Relaxed structures from a DFT study of the aqueous oxidation of the Ge-Si bond of GeH2(OH)-SiH3 (a cluster model of SiGe) by HO2⁻; 3 further explicit waters, multistep oxidation

They can include metastable forms and fragments. Learned potentials proposed many of the starting structures.

The reactants' complex (1 Ge, 13 H, 6 O and 1 Si atoms, charge -1, singlet), relaxed in B3LYP-D4 in a continuum of water:
21
pbc="F F F"
O -1.004 -0.507 -0.122
Ge -0.795 -0.709 1.64
Si 0.802 0.885 2.463
O 0.65 -1.849 -1.502
O 1.891 -1.602 -0.798
O -0.16 1.775 -1
O 2.351 0.955 -1.561
O -3.428 -0.774 -1.079
H -0.042 -1.326 -0.927
H -2.17 -0.521 2.338
H -0.314 -2.157 1.931
H 1.102 0.638 3.9
H 2.075 0.791 1.701
H 0.284 2.273 2.334
H 2.128 -0.681 -1.093
H -0.539 0.888 -0.662
H -0.688 2.002 -1.779
H 1.434 1.317 -1.416
H 2.502 1.026 -2.515
H -3.583 -1.726 -1.16
H -2.496 -0.697 -0.694

The products' complex (1 Ge, 13 H, 6 O and 1 Si atoms, charge -1, singlet), relaxed in B3LYP-D4 in a continuum of water:
21
pbc="F F F"
O 2.716 0.172 -0.834
Ge 1.54 -0.33 -2.109
Si -2.39 1.146 -0.165
O -1.043 0.383 0.293
O 0.216 -1.254 -1.31
O -0.791 -1.109 2.446
O 1.174 1.682 0.873
O 0.844 -2.821 0.917
H 2.257 0.77 -0.191
H 2.287 -1.306 -3.018
H 0.943 0.922 -2.772
H -2.25 2.635 -0.114
H -2.786 0.811 -1.568
H -3.565 0.806 0.696
H -0.325 -0.632 -0.721
H -0.305 -0.573 3.09
H -0.923 -0.504 1.652
H 1.079 2.596 0.566
H 0.299 1.236 0.65
H 0.706 -2.345 0.068
H 0.318 -2.286 1.552

An intermediate (1 Ge, 13 H, 6 O and 1 Si atoms, charge -1, singlet), relaxed in B3LYP-D4 in a continuum of water:
21
pbc="F F F"
O 0.033 2.04 1.022
Ge -0.757 0.688 2.022
Si -1.563 -1.089 0.623
O -0.529 -0.373 -0.893
O -0.891 0.98 -1.289
O -0.931 -1.752 -3.183
O 2.129 -0.528 -0.84
O 2.749 1.555 0.785
H -0.517 1.516 -0.536
H -1.863 1.444 2.803
H 0.324 0.271 3.055
H -2.813 -0.811 -0.146
H -2.278 -1.745 1.838
H -0.712 -2.281 0.309
H -0.804 -1.251 -2.335
H -1.873 -1.656 -3.384
H 2.603 0.773 0.191
H 1.13 -0.471 -0.881
H 2.429 -0.416 -1.754
H 3.121 1.186 1.6
H 1.013 1.919 0.993
